Relaxed surfaces of Ac2AgLiO4 (P-1)

Miller indices refer to the conventional cell with roughly a = 6.3 Å, b = 6.4 Å, c = 6.3 Å, alpha = 90.5°, beta = 104.0°, gamma = 90.0°. A slab's termination, or an adsorbate's site, needn't be the most stable one. Unless it was free, the lattice is the bulk crystal's, which may come from another functional.

A (10-1) slab (12 Ac, 6 Ag, 6 Li and 24 O atoms), relaxed in r2SCAN:
48
Lattice="6.4479 0 0 -0.1738 7.9526 0 0 0 29.8389" pbc="T T F"
Li 0.63 4.071 7.907
O 1.177 5.929 8.241
Ac 2.365 0.215 8.357
O 1.55 2.458 8.421
Ag 3.46 3.284 8.483
O 5.374 3.94 8.754
O 4.346 0.291 9.721
Ag 2.421 5.385 9.879
Ac 5.698 6.102 9.902
O 1.108 0.1 10.341
Ac 6.135 2.249 10.44
O 0.2 4.475 11.465
O 3.736 5.623 11.497
Ac 3.237 0.204 12.032
O 4.331 2.532 12.235
Li 4.967 4.422 12.375
Li 0.234 7.928 12.81
O 1.141 1.772 12.87
Ac 2.172 4.203 12.983
O 1.491 6.667 13.522
O 4.979 7.81 13.569
Ac 5.486 2.21 14.547
O 4.232 4.455 14.628
Ag 2.123 1.533 14.817
Ag 2.993 6.887 15.022
O 0.883 3.965 15.211
Ac 6.077 6.21 15.292
O 0.137 0.61 16.27
O 3.625 1.753 16.317
Ac 2.943 4.217 16.856
Li 4.881 0.492 17.029
O 3.975 6.648 16.969
Li 0.148 3.998 17.464
O 0.784 5.888 17.604
Ac 2.052 0.264 17.807
O 1.38 2.797 18.342
O 4.915 3.945 18.374
Ac 5.429 6.171 19.399
O 4.181 0.368 19.498
Ac 5.865 2.318 19.937
Ag 2.695 3.035 19.96
O 0.944 0.176 20.118
O 6.19 4.48 21.085
Ag 1.655 5.136 21.356
O 3.566 5.962 21.418
Ac 2.924 0.252 21.482
O 3.939 2.491 21.598
Li 4.486 4.349 21.932
